Relaxed crystal structures

TlS (Fm-3m), relaxed in r2SCAN:
{"group": "Fm-3m", "cell": {"a": 5.794}, "sites": [["Tl", "4a", 0, 0, 0], ["S", "4b", 0.5, 0.5, 0.5]]}

PaS (Fm-3m), relaxed in r2SCAN:
{"group": "Fm-3m", "cell": {"a": 5.519}, "sites": [["Pa", "4a", 0, 0, 0], ["S", "4b", 0.5, 0.5, 0.5]]}
